Relaxed point defects in SnGe4O9 (C2)

Each is one defect in a periodic cell, named by the atoms that it adds and removes. Nearby atoms may have rearranged, and its site needn't be the most stable one. Unless it was free, the lattice is the bulk crystal's, which may come from another functional.

One Ge vacancy (Ge19O45Sn5, charge -4), loosely relaxed in r2SCAN:
69
Lattice="0.254 -5.7523 -8.4345 0.254 5.7523 -8.4345 9.3578 0 -4.1571" pbc="T T T"
O 8.906 -1.973 -17.516
O 5.478 0.981 -17.42
Sn 7.843 -0.124 -16.953
O 6.707 -1.922 -16.29
O 2.952 0.869 -16.342
Ge 5.146 -2.22 -15.46
Ge 8.934 3.422 -15.457
O 5.003 1.909 -15.071
O 9.073 -0.892 -14.783
O 4.749 -0.677 -14.691
O 1.918 -0.843 -14.566
Ge 3.226 0.411 -14.604
O 1.918 1.812 -14.272
O 8.604 2.209 -14.261
Ge 8.604 -2.426 -13.973
O 7 -2.004 -13.298
O 3.668 0.787 -12.896
O 5.916 3.053 -12.871
Sn 5.834 0.047 -12.684
Ge 5.933 -3.456 -12.641
Ge 9.546 2.335 -12.606
O 2.057 -2.847 -12.52
Ge 2.38 2.145 -12.502
O 8.341 0.997 -12.056
O 4.818 -1.974 -11.978
O 1.052 0.937 -11.988
O 8.505 3.726 -11.901
Ge 6.838 3.482 -11.452
Ge 3.222 -2.384 -11.293
O 6.889 -3.511 -11.014
O 3.208 2.178 -10.852
Ge 8.68 0.167 -10.551
O 6.368 5.022 -10.618
Ge 4.846 -5.515 -10.538
Ge 1.202 0.105 -10.458
O 3.418 4.966 -10.454
O 2.681 -0.904 -10.447
O 7.106 -0.723 -10.445
O 6.53 2.316 -10.165
O 3.127 -3.589 -10.027
Ge 6.723 -2.305 -9.76
Ge 2.869 3.451 -9.703
O 1.213 3.708 -9.225
O 5.114 -2.054 -9.076
O 8.774 1.147 -9.085
O 1.396 0.973 -8.972
O 0.454 -2.812 -8.643
Ge 7.465 2.305 -8.57
Ge 3.95 -3.532 -8.358
O 7.739 -2.869 -8.442
Sn 4.048 -0.21 -8.303
O 3.776 3.036 -8.262
O 6.264 1.022 -7.947
Sn 0.4 -4.545 -7.504
O 3.311 -2.029 -7.421
O 8.191 2.105 -6.808
O 1.134 2.21 -6.798
O 8.242 -0.674 -6.621
O 5.323 -0.761 -6.403
Ge 6.819 0.351 -6.393
O 0.654 -0.929 -6.187
O 4.793 2.244 -5.855
Ge 4.511 -2.268 -5.809
Ge 0.947 3.418 -5.559
O 6.89 0.996 -4.763
O 3.12 -2.05 -4.705
Sn 1.774 -0.323 -4.523
O 0.942 -2.144 -3.596
O 4.394 1.107 -3.606

One Ge vacancy (Ge19O45Sn5, charge -3, atomic moments summing to 0.8 μB), loosely relaxed in r2SCAN:
69
Lattice="0.254 -5.7523 -8.4345 0.254 5.7523 -8.4345 9.3578 0 -4.1571" pbc="T T T"
O 8.908 -1.966 -17.497
O 5.432 0.97 -17.414
Sn 7.812 -0.138 -16.929
O 2.9 0.89 -16.368
O 6.719 -1.941 -16.262
Ge 5.147 -2.256 -15.456
Ge 8.931 3.417 -15.462
O 4.899 1.86 -15.059
O 9.102 -0.903 -14.736
O 4.715 -0.721 -14.683
O 1.826 -0.728 -14.63
Ge 3.275 0.436 -14.619
O 1.882 1.839 -14.292
O 8.61 2.202 -14.265
Ge 8.583 -2.43 -13.981
O 7.007 -2.012 -13.274
O 3.623 0.793 -12.896
O 5.874 3.036 -12.853
Ge 5.95 -3.483 -12.626
O 2.127 -2.787 -12.609
Sn 5.848 0.009 -12.628
Ge 9.538 2.356 -12.611
Ge 2.366 2.148 -12.476
O 8.339 1.002 -12.063
O 4.848 -1.986 -11.962
O 1.036 0.942 -11.995
O 8.485 3.751 -11.914
Ge 6.826 3.467 -11.449
Ge 3.223 -2.344 -11.315
O 6.908 -3.552 -10.998
O 3.192 2.179 -10.839
Ge 8.692 0.18 -10.559
O 6.356 4.993 -10.586
Ge 4.843 -5.535 -10.542
O 2.692 -0.872 -10.46
O 7.134 -0.747 -10.48
O 3.401 4.967 -10.461
Ge 1.212 0.134 -10.449
O 6.565 2.288 -10.165
O 3.099 -3.547 -10.047
Ge 6.748 -2.316 -9.767
Ge 2.859 3.461 -9.695
O 1.205 3.73 -9.218
O 5.142 -2.063 -9.073
O 8.783 1.123 -9.071
O 1.407 0.999 -8.964
O 0.415 -2.849 -8.605
Ge 7.484 2.289 -8.561
O 7.754 -2.893 -8.451
Ge 3.949 -3.496 -8.399
Sn 4.064 -0.198 -8.3
O 3.781 3.029 -8.265
O 6.282 1.013 -7.927
Sn 0.567 -4.497 -7.494
O 3.306 -2.026 -7.441
O 8.23 2.101 -6.802
O 1.114 2.251 -6.805
O 8.245 -0.685 -6.612
O 5.329 -0.795 -6.397
Ge 6.82 0.324 -6.374
O 0.681 -0.908 -6.22
Ge 4.49 -2.287 -5.802
O 4.825 2.213 -5.845
Ge 0.937 3.482 -5.593
O 3.076 -2.061 -4.736
O 6.926 0.977 -4.746
Sn 1.766 -0.307 -4.527
O 0.937 -2.141 -3.604
O 4.407 1.086 -3.608

One Sn vacancy (Ge20O45Sn4, charge -2), loosely relaxed in r2SCAN:
69
Lattice="0.254 -5.7523 -8.4345 0.254 5.7523 -8.4345 9.3578 0 -4.1571" pbc="T T T"
O 8.937 -2.028 -17.498
O 5.47 0.987 -17.386
Sn 7.917 -0.13 -16.896
O 2.957 1.11 -16.263
O 6.822 -1.98 -16.164
Ge 5.19 -2.272 -15.502
Ge 8.907 3.408 -15.46
O 8.734 -3.59 -15.189
O 5.188 2.282 -15.202
O 4.714 -0.699 -14.806
Ge 3.151 0.239 -14.771
O 9.101 -0.838 -14.721
O 1.759 -0.803 -14.619
O 8.74 2.135 -14.281
Ge 8.576 -2.377 -13.947
O 6.956 -1.97 -13.304
O 3.533 1.031 -13.238
Sn 5.901 -0.056 -12.66
Ge 5.866 -3.465 -12.644
O 2.131 -2.845 -12.573
O 9.609 -2.743 -12.591
Ge 2.265 2.244 -12.62
Ge 9.61 2.331 -12.595
O 5.881 2.973 -12.585
O 1.021 0.967 -12.074
O 8.379 0.968 -12.071
O 4.801 -1.949 -11.995
O 8.544 3.7 -11.906
Ge 3.2 -2.307 -11.293
Ge 6.955 3.425 -11.263
O 6.693 -3.546 -10.963
O 3.158 2.187 -10.987
Ge 4.935 -5.513 -10.514
O 2.703 -0.787 -10.517
O 7.168 -0.789 -10.514
Ge 1.197 0.211 -10.504
Ge 8.672 0.214 -10.527
O 3.458 4.96 -10.532
O 6.412 4.963 -10.497
O 3.168 -3.545 -10.067
O 6.703 2.189 -10.041
Ge 2.91 3.424 -9.766
Ge 6.664 -2.308 -9.738
O 1.32 3.698 -9.127
O 5.064 -1.947 -9.033
O 1.48 0.967 -8.96
O 8.843 0.971 -8.957
O 7.735 -2.845 -8.458
Ge 3.997 -3.465 -8.386
Sn 3.969 -0.057 -8.366
Ge 7.598 2.245 -8.41
O 3.983 2.974 -8.442
O 6.331 1.032 -7.791
O 2.907 -1.97 -7.728
Ge 1.288 -2.375 -7.082
O 1.117 2.132 -6.749
O 8.117 -0.794 -6.421
O 0.769 -0.835 -6.307
Ge 6.72 0.24 -6.259
O 5.16 -0.702 -6.223
O 1.13 -3.589 -5.841
O 4.674 2.283 -5.826
Ge 0.958 3.406 -5.571
Ge 4.675 -2.273 -5.526
O 3.043 -1.979 -4.866
O 6.909 1.112 -4.767
Sn 1.949 -0.131 -4.129
O 4.396 0.984 -3.644
O 0.928 -2.031 -3.534

One interstitial O atom (Ge20O46Sn5, charge -2), loosely relaxed in r2SCAN:
71
Lattice="0.254 -5.7523 -8.4345 0.254 5.7523 -8.4345 9.3578 0 -4.1571" pbc="T T T"
O 8.972 -1.98 -17.5
O 5.452 1.019 -17.423
Sn 8.045 -0.128 -16.759
O 2.939 0.927 -16.431
O 6.862 -2.038 -16.114
Ge 5.212 -2.269 -15.472
Ge 8.774 3.507 -15.401
O 8.89 -3.467 -15.192
O 4.777 2.112 -15.119
O 4.71 -0.699 -14.773
Ge 3.206 0.388 -14.775
O 1.78 -0.739 -14.747
O 9.107 -0.697 -14.664
O 9.041 2.112 -14.32
Ge 8.602 -2.267 -13.967
O 6.952 -2.038 -13.323
O 3.465 0.89 -13.102
Ge 5.911 -3.561 -12.672
Sn 5.769 -0.128 -12.678
O 2.228 -2.785 -12.639
O 9.518 -2.778 -12.553
Ge 2.227 2.242 -12.642
O 5.667 2.972 -12.435
O 0.993 0.888 -12.18
O 8.364 1.022 -12.013
O 8.479 3.72 -12.039
O 4.841 -1.981 -11.937
Ge 3.194 -2.245 -11.291
Ge 6.907 3.373 -11.258
O 6.775 -3.596 -11.002
O 2.921 2.071 -10.877
Ge 4.996 -5.562 -10.521
O 7.092 -0.815 -10.509
O 2.679 -0.738 -10.531
Ge 8.568 0.191 -10.482
Ge 1.253 0.392 -10.505
O 3.514 4.896 -10.55
O 6.474 4.939 -10.495
O 3.082 -3.521 -10.114
O 6.785 2.157 -10.001
Ge 6.657 -2.38 -9.745
Ge 2.941 3.417 -9.744
O 5.083 -2.034 -8.966
O 1.381 3.778 -8.989
O 8.887 0.96 -8.946
O 1.519 0.927 -8.848
O 7.897 -2.78 -8.568
Ge 3.909 -3.491 -8.462
O 4.044 2.972 -8.452
Ge 0.296 2.263 -8.385
Sn 4.009 -0.054 -8.305
Ge 7.65 2.192 -8.331
O 2.824 -1.975 -7.858
O 6.433 0.898 -7.751
Ge 1.263 -2.334 -7.105
O 1.121 2.232 -6.731
O 8.556 -0.516 -6.378
O 6.654 -1.938 -6.286
O 0.695 -0.853 -6.298
Ge 6.654 -0.095 -6.285
O 4.753 -0.516 -6.188
O 1.276 -3.68 -5.971
O 4.671 2.284 -5.811
Ge 4.789 -2.246 -5.602
Ge 1.007 3.507 -5.552
O 3.053 -2.078 -4.873
O 6.875 0.898 -4.818
Sn 9.296 -0.053 -4.263
Sn 1.978 -0.247 -4.207
O 4.42 0.959 -3.622
O 0.896 -2.076 -3.542

One interstitial O atom (Ge20O46Sn5, charge -1, atomic moments summing to 0.9 μB), loosely relaxed in r2SCAN:
71
Lattice="0.254 -5.7523 -8.4345 0.254 5.7523 -8.4345 9.3578 0 -4.1571" pbc="T T T"
O 8.957 -1.973 -17.488
O 5.434 1.033 -17.427
Sn 8.045 -0.129 -16.723
O 2.896 0.921 -16.456
O 6.844 -2.042 -16.12
Ge 5.197 -2.284 -15.478
Ge 8.782 3.499 -15.394
O 8.855 -3.492 -15.187
O 4.736 2.115 -15.137
O 1.698 -0.692 -14.784
O 4.65 -0.723 -14.791
Ge 3.171 0.399 -14.788
O 9.167 -0.721 -14.646
O 9.082 2.115 -14.301
Ge 8.618 -2.282 -13.961
Ge 1.241 -2.213 -13.985
O 6.97 -2.042 -13.318
O 3.455 0.882 -13.112
Ge 5.921 -3.556 -12.665
Sn 5.771 -0.129 -12.712
Sn 9.583 5.624 -12.704
O 9.519 -2.847 -12.551
O 2.23 -2.708 -12.639
Ge 2.226 2.242 -12.642
O 5.683 2.978 -12.449
O 1 0.879 -12.171
O 8.382 1.036 -12.01
O 8.499 3.743 -12.033
O 4.859 -1.973 -11.949
Ge 3.218 -2.213 -11.294
Ge 6.909 3.389 -11.26
O 6.767 -3.595 -10.987
O 2.908 2.073 -10.876
Ge 5.007 -5.552 -10.527
O 7.085 -0.807 -10.516
O 2.761 -0.691 -10.495
Ge 8.557 0.202 -10.477
Ge 1.288 0.403 -10.493
O 3.524 4.9 -10.544
O 6.481 4.948 -10.488
O 3.061 -3.496 -10.127
O 6.794 2.159 -10.016
Ge 6.655 -2.365 -9.743
Ge 2.966 3.418 -9.743
O 5.064 -2.012 -8.971
O 1.404 3.792 -8.977
O 8.888 0.969 -8.943
O 1.56 0.921 -8.823
O 7.879 -2.776 -8.553
Ge 3.883 -3.498 -8.483
O 4.042 2.903 -8.453
Ge 0.322 2.257 -8.362
Sn 3.979 -0.134 -8.299
Ge 7.641 2.198 -8.338
O 2.8 -1.962 -7.869
O 6.427 0.863 -7.775
Ge 1.236 -2.332 -7.104
O 1.143 2.257 -6.717
O 6.654 -1.932 -6.285
O 0.684 -0.848 -6.302
O 8.573 -0.523 -6.333
Ge 6.653 -0.091 -6.285
O 4.736 -0.524 -6.234
O 1.286 -3.677 -5.971
O 4.706 2.258 -5.817
Ge 4.78 -2.254 -5.608
O 3.056 -2.072 -4.866
O 6.881 0.862 -4.794
Sn 1.978 -0.245 -4.206
O 4.42 0.968 -3.625
O 0.892 -2.07 -3.549

One interstitial Ge atom (Ge21O45Sn5, charge +4), loosely relaxed in r2SCAN:
71
Lattice="0.254 -5.7523 -8.4345 0.254 5.7523 -8.4345 9.3578 0 -4.1571" pbc="T T T"
O 8.902 -1.943 -17.487
O 5.255 1.012 -17.486
Sn 0.568 -0.089 -16.722
Sn 7.907 -0.101 -16.73
O 2.812 0.929 -16.454
O 6.862 -2.019 -16.124
Ge 5.174 -2.251 -15.526
Ge 8.893 3.332 -15.514
O 4.715 2.074 -15.216
O 9.106 -3.535 -14.923
O 4.722 -0.673 -14.828
Ge 3.264 0.436 -14.798
O 1.734 -0.622 -14.721
O 9.1 -0.76 -14.638
O 9.047 2.069 -14.261
Ge 1.186 -2.144 -14.021
Ge 8.647 -2.229 -13.747
O 6.921 -2.097 -13.399
O 3.554 0.915 -13.109
O 6.109 2.869 -12.862
Ge 5.778 -3.532 -12.831
Sn 5.858 -0.062 -12.789
Ge 2.268 2.145 -12.589
O 2.01 -2.578 -12.435
O 9.309 -2.463 -12.151
O 4.762 -1.952 -12.189
O 0.944 0.944 -12.143
O 8.53 0.962 -11.886
O 8.609 3.715 -11.889
Ge 6.917 3.43 -11.404
Ge 3.372 -2.031 -11.137
O 6.432 -3.721 -11.033
O 3.009 2.177 -10.911
Ge 5.07 -5.415 -10.655
O 3.484 4.979 -10.627
O 6.427 4.962 -10.642
O 2.706 -0.551 -10.491
Ge 1.105 0.425 -10.464
O 2.688 -3.461 -10.265
O 7.303 -0.927 -10.348
Ge 8.725 0.167 -10.345
O 6.666 2.186 -10.197
Ge 6.555 -2.44 -9.775
Ge 2.954 3.495 -9.754
O 4.77 -2.114 -9.453
O 1.386 3.811 -8.995
O 8.907 1.196 -8.856
O 1.596 0.974 -8.845
Ge 7.448 2.347 -8.592
O 4.101 2.983 -8.553
Ge 3.748 -3.504 -8.522
Sn 3.761 0.173 -8.512
O 7.442 -2.928 -8.308
Ge 0.376 2.277 -8.28
O 2.785 -1.957 -7.922
O 6.451 1.05 -7.837
Ge 1.333 -2.205 -6.949
O 1.288 2.293 -6.657
O 5.25 -0.943 -6.55
O 8.192 -0.859 -6.362
Ge 6.684 0.11 -6.382
O 0.989 -0.683 -6
O 4.6 2.211 -5.967
O 1.39 -3.608 -5.899
Ge 4.728 -2.352 -5.652
O 3.176 -1.972 -4.825
O 6.758 0.922 -4.837
Sn 2.242 -0.392 -4.023
O 4.174 0.906 -3.795
O 0.919 -2.05 -3.615
Ge 1.04 1.725 -3.096

One interstitial Ge atom (Ge21O45Sn5, charge +2), loosely relaxed in r2SCAN:
71
Lattice="0.254 -5.7523 -8.4345 0.254 5.7523 -8.4345 9.3578 0 -4.1571" pbc="T T T"
O 9.004 -1.984 -17.508
Sn 8.036 -0.119 -16.715
O 2.979 0.938 -16.473
O 6.841 -2.025 -16.219
Ge 8.927 3.305 -15.487
Ge 5.26 -2.207 -15.448
O 8.81 -3.579 -15.189
O 4.778 2.126 -15.137
O 1.792 -0.728 -14.817
O 4.728 -0.644 -14.779
Ge 3.203 0.482 -14.783
O 9.188 -0.852 -14.637
O 1.672 2.007 -14.332
O 8.669 2.128 -14.221
Ge 8.593 -2.396 -13.918
O 6.911 -2.025 -13.447
O 3.531 0.867 -13.074
Sn 5.712 -0.071 -12.786
Ge 5.914 -3.504 -12.679
O 2.279 -2.83 -12.741
Ge 9.515 2.241 -12.599
O 5.964 2.856 -12.642
O 9.449 -2.928 -12.481
Ge 2.331 2.219 -12.533
O 4.867 -2.012 -12.009
O 8.399 0.9 -11.97
O 1.007 1.022 -11.974
O 8.549 3.684 -11.848
Ge 3.229 -2.295 -11.366
Ge 6.889 3.397 -11.251
O 6.892 -3.548 -11.097
O 3.215 2.211 -10.896
O 2.818 -0.75 -10.636
Ge 4.99 -5.472 -10.505
Ge 1.325 0.144 -10.478
O 6.4 4.929 -10.476
Ge 8.584 0.095 -10.431
O 3.485 5.028 -10.387
O 3.078 -3.53 -10.154
O 7.05 -0.827 -10.112
O 6.734 2.142 -10.008
Ge 6.561 -2.653 -9.654
Ge 2.952 3.458 -9.714
Ge 5.414 0.193 -9.459
O 5.317 -4.431 -9.101
O 1.295 3.729 -9.118
O 5.088 -1.908 -8.983
O 8.949 1.035 -8.999
O 1.519 1.018 -8.946
Ge 3.835 -3.329 -8.475
O 7.776 -3.036 -8.447
Ge 7.73 2.273 -8.389
Sn 0.391 5.664 -8.397
O 3.85 2.913 -8.259
O 6.435 0.912 -7.882
O 2.744 -1.965 -7.841
Sn 2.984 0.917 -7.193
Ge 1.237 -2.431 -7.085
O 1.238 2.239 -6.828
O 8.192 -0.856 -6.415
O 5.211 -0.85 -6.258
Ge 6.702 0.09 -6.308
O 0.667 -0.961 -6.243
O 4.678 2.234 -5.891
Ge 1.018 3.511 -5.601
Ge 4.659 -2.334 -5.508
O 6.919 1.037 -4.87
O 3.084 -2.004 -4.748
Sn 1.995 -0.166 -4.032
O 4.446 0.951 -3.666
O 0.95 -2.083 -3.52

One interstitial Ge atom (Ge21O45Sn5, charge +3, atomic moments summing to 0.8 μB), loosely relaxed in r2SCAN:
71
Lattice="0.254 -5.7523 -8.4345 0.254 5.7523 -8.4345 9.3578 0 -4.1571" pbc="T T T"
O 8.91 -1.946 -17.511
O 5.284 1.003 -17.489
Sn 7.946 -0.079 -16.764
Sn 0.585 -0.099 -16.749
O 2.854 0.92 -16.435
O 6.866 -2.002 -16.107
Ge 5.179 -2.258 -15.532
Ge 8.92 3.38 -15.522
O 4.808 2.055 -15.218
O 8.943 -3.389 -15.118
O 4.715 -0.696 -14.803
Ge 3.25 0.383 -14.789
O 1.745 -0.678 -14.701
O 9.079 -0.666 -14.647
O 9.105 2.101 -14.286
Ge 1.212 -2.2 -13.964
Ge 8.577 -2.161 -13.84
O 6.898 -2.007 -13.338
O 3.519 0.931 -13.124
Ge 5.807 -3.499 -12.772
O 6.13 2.851 -12.811
Sn 5.834 -0.051 -12.727
Ge 2.227 2.185 -12.645
O 1.983 -2.678 -12.373
O 9.444 -2.713 -12.432
O 0.931 0.938 -12.191
O 4.747 -1.939 -12.131
O 8.463 1.044 -11.908
O 8.629 3.73 -11.904
Ge 6.962 3.398 -11.356
Ge 3.292 -2.042 -11.17
O 6.514 -3.676 -11.004
O 2.868 2.138 -10.895
O 3.522 4.949 -10.699
O 6.472 4.966 -10.657
Ge 5.077 -5.46 -10.639
O 2.689 -0.551 -10.484
Ge 1.129 0.506 -10.485
O 7.249 -0.913 -10.435
Ge 8.663 0.186 -10.395
O 2.728 -3.422 -10.168
O 6.684 2.202 -10.116
Ge 6.554 -2.408 -9.757
Ge 2.969 3.506 -9.788
O 4.81 -2.085 -9.36
O 1.414 3.824 -8.992
O 8.896 1.126 -8.889
O 1.564 0.941 -8.813
O 4.096 2.993 -8.561
Ge 3.796 -3.499 -8.497
Sn 3.734 0.096 -8.47
Ge 7.515 2.326 -8.5
O 7.451 -2.864 -8.292
Ge 0.389 2.288 -8.279
O 2.814 -1.97 -7.851
O 6.441 1.032 -7.816
Ge 1.26 -2.267 -7.054
O 1.297 2.275 -6.654
O 5.205 -0.9 -6.407
O 8.163 -0.856 -6.31
Ge 6.661 0.131 -6.337
O 0.85 -0.756 -6.189
O 1.319 -3.627 -5.949
O 4.637 2.236 -5.93
Ge 4.748 -2.403 -5.616
O 3.182 -2.081 -4.798
O 6.829 1.013 -4.839
Sn 2.306 -0.328 -4.205
O 4.268 0.961 -3.754
O 0.904 -2.012 -3.679
Ge 0.984 1.607 -2.88

One interstitial Ge atom (Ge21O45Sn5, charge +1, atomic moments summing to 0.6 μB), loosely relaxed in r2SCAN:
71
Lattice="0.254 -5.7523 -8.4345 0.254 5.7523 -8.4345 9.3578 0 -4.1571" pbc="T T T"
O 9.009 -2 -17.507
Sn 8.035 -0.136 -16.729
O 2.991 0.958 -16.43
O 6.854 -2.012 -16.192
Ge 8.929 3.312 -15.478
Ge 5.256 -2.196 -15.439
O 8.764 -3.621 -15.198
O 4.825 2.148 -15.146
O 1.792 -0.723 -14.789
Ge 3.224 0.448 -14.758
O 9.219 -0.889 -14.687
O 4.733 -0.654 -14.731
O 1.643 2.02 -14.329
O 8.733 2.109 -14.222
Ge 8.597 -2.41 -13.944
O 6.947 -2.023 -13.397
O 3.541 0.919 -13.074
Ge 5.934 -3.512 -12.671
O 2.259 -2.827 -12.718
O 6 2.889 -12.652
Sn 5.748 -0.061 -12.634
Ge 9.572 2.224 -12.585
O 9.505 -2.936 -12.533
Ge 2.318 2.244 -12.542
O 4.869 -2.031 -11.997
O 8.387 0.938 -11.967
O 1.018 1.009 -11.994
O 8.577 3.705 -11.875
Ge 3.231 -2.309 -11.358
Ge 6.923 3.428 -11.256
O 6.889 -3.584 -11.069
O 3.172 2.211 -10.881
O 2.841 -0.732 -10.653
Ge 4.996 -5.467 -10.509
Ge 8.567 0.078 -10.456
Ge 1.326 0.156 -10.483
O 6.433 4.974 -10.503
O 3.511 5.033 -10.39
O 7.099 -0.894 -10.263
O 3.017 -3.492 -10.107
O 6.719 2.204 -10.018
Ge 6.587 -2.568 -9.686
Ge 2.979 3.484 -9.702
Ge 4.983 0.164 -9.358
O 5.288 -4.428 -9.101
O 1.307 3.728 -9.138
O 5.059 -1.886 -9.025
O 8.941 1.022 -9.022
O 1.519 0.945 -8.918
Ge 3.852 -3.339 -8.462
O 7.667 -3.002 -8.369
Ge 7.691 2.247 -8.418
Sn 0.367 5.634 -8.426
O 3.885 2.977 -8.271
O 6.424 0.894 -7.912
O 2.765 -1.942 -7.798
Sn 3.112 0.661 -7.174
Ge 1.233 -2.439 -7.09
O 1.263 2.252 -6.846
O 8.179 -0.869 -6.357
O 0.669 -0.96 -6.269
O 5.204 -0.828 -6.254
Ge 6.708 0.122 -6.335
O 4.737 2.218 -5.894
Ge 1.022 3.491 -5.616
Ge 4.67 -2.332 -5.504
O 6.913 0.994 -4.841
O 3.1 -2 -4.74
Sn 1.964 -0.092 -4.165
O 0.919 -2.072 -3.572
O 4.421 0.991 -3.649

One interstitial Sn atom (Ge20O45Sn6, charge +4), loosely relaxed in r2SCAN:
71
Lattice="0.254 -5.7523 -8.4345 0.254 5.7523 -8.4345 9.3578 0 -4.1571" pbc="T T T"
O 8.873 -1.937 -17.485
O 5.273 0.989 -17.475
Sn 0.626 -0.082 -16.751
Sn 7.909 -0.072 -16.694
O 2.827 0.951 -16.474
O 6.811 -1.989 -16.125
Ge 5.139 -2.259 -15.514
Ge 8.926 3.359 -15.522
O 4.751 2.041 -15.226
O 8.86 -3.461 -14.951
O 4.682 -0.69 -14.813
O 1.698 -0.59 -14.769
Ge 3.258 0.446 -14.82
O 9.079 -0.709 -14.614
O 9.076 2.107 -14.261
Ge 1.153 -2.103 -14.036
Ge 8.578 -2.17 -13.742
O 6.866 -2.039 -13.352
O 3.523 0.887 -13.117
O 6.19 2.87 -12.885
Ge 5.772 -3.52 -12.805
Sn 5.82 -0.06 -12.743
Ge 2.241 2.113 -12.607
O 1.984 -2.526 -12.462
O 9.327 -2.52 -12.206
O 0.926 0.909 -12.151
O 4.754 -1.949 -12.133
O 8.509 1.009 -11.875
O 8.649 3.744 -11.88
Ge 6.954 3.442 -11.406
Ge 3.277 -2.011 -11.216
O 6.43 -3.714 -11.018
O 2.947 2.123 -10.903
O 6.493 4.993 -10.675
Ge 5.116 -5.42 -10.643
O 3.566 4.909 -10.645
O 2.694 -0.55 -10.468
O 7.319 -0.944 -10.386
Ge 8.73 0.152 -10.372
Ge 1.117 0.457 -10.449
O 2.758 -3.43 -10.239
O 6.628 2.221 -10.193
Ge 6.571 -2.435 -9.755
Ge 2.978 3.456 -9.76
O 4.844 -2.084 -9.34
O 1.418 3.82 -9
O 8.842 1.178 -8.878
O 1.582 0.965 -8.812
Ge 7.396 2.372 -8.578
Ge 3.789 -3.487 -8.544
Sn 3.799 0.109 -8.489
O 4.082 2.927 -8.531
O 7.496 -2.927 -8.313
Ge 0.396 2.288 -8.27
O 2.811 -1.961 -7.89
O 6.404 1.052 -7.846
Ge 1.323 -2.222 -6.982
O 1.284 2.309 -6.634
O 5.263 -0.933 -6.511
O 8.224 -0.798 -6.428
Ge 6.685 0.143 -6.375
O 0.986 -0.699 -6.041
O 1.377 -3.619 -5.922
O 4.589 2.214 -5.936
Ge 4.789 -2.394 -5.669
O 3.229 -2.061 -4.837
O 6.762 0.946 -4.826
Sn 2.377 -0.464 -4.068
O 4.2 0.884 -3.784
O 0.949 -2.067 -3.646
Sn 0.91 1.564 -3.075

One interstitial Sn atom (Ge20O45Sn6, charge +2), loosely relaxed in r2SCAN:
71
Lattice="0.254 -5.7523 -8.4345 0.254 5.7523 -8.4345 9.3578 0 -4.1571" pbc="T T T"
O 8.981 -1.994 -17.518
O 5.494 1.044 -17.348
Sn 0.664 -0.057 -16.818
Sn 7.889 -0.1 -16.809
O 2.923 0.945 -16.438
O 6.848 -2.004 -16.171
Ge 5.232 -2.22 -15.473
Ge 8.956 3.334 -15.517
O 8.849 -3.557 -15.161
O 4.771 2.082 -15.09
O 1.777 -0.727 -14.794
O 4.706 -0.672 -14.763
Ge 3.197 0.475 -14.756
O 9.126 -0.826 -14.556
O 1.67 2.029 -14.306
O 8.678 2.175 -14.235
Ge 8.589 -2.396 -13.879
O 6.912 -2.055 -13.365
O 3.517 0.845 -13.044
Sn 5.74 -0.125 -12.822
Ge 5.863 -3.533 -12.703
O 2.24 -2.839 -12.7
Ge 9.525 2.279 -12.614
O 5.985 2.866 -12.632
Ge 2.343 2.221 -12.52
O 9.399 -2.932 -12.408
O 4.836 -2.016 -12.031
O 1.013 1.046 -11.952
O 8.388 0.979 -11.961
O 8.569 3.72 -11.85
Ge 3.219 -2.314 -11.34
Ge 6.915 3.428 -11.26
O 6.65 -3.702 -10.991
O 3.253 2.217 -10.887
O 2.744 -0.804 -10.58
Ge 5.02 -5.411 -10.507
Ge 1.263 0.135 -10.476
Ge 8.643 0.113 -10.465
O 6.424 4.948 -10.469
O 3.494 5.034 -10.461
O 7.124 -0.843 -10.285
O 3.205 -3.622 -10.186
O 6.703 2.19 -9.995
Ge 6.645 -2.512 -9.704
Ge 2.956 3.497 -9.736
Sn 5.195 0.499 -9.603
O 1.316 3.754 -9.103
O 5.112 -2.027 -8.989
O 8.929 1.028 -9.003
O 1.507 1.022 -8.947
Ge 3.908 -3.409 -8.462
O 7.851 -2.992 -8.519
Ge 7.752 2.282 -8.354
O 3.907 2.916 -8.337
O 2.782 -2.018 -7.886
O 6.437 0.996 -7.847
Sn 2.862 0.79 -7.17
Ge 1.282 -2.444 -7.096
O 1.239 2.244 -6.823
O 8.202 -0.827 -6.454
O 0.774 -0.877 -6.371
O 5.236 -0.878 -6.303
Ge 6.704 0.1 -6.321
O 4.657 2.233 -5.902
Ge 1.009 3.508 -5.582
Ge 4.685 -2.341 -5.507
O 6.902 1.03 -4.862
O 3.114 -2.003 -4.747
Sn 2.131 -0.135 -3.976
O 4.422 0.866 -3.728
O 1 -2.067 -3.495
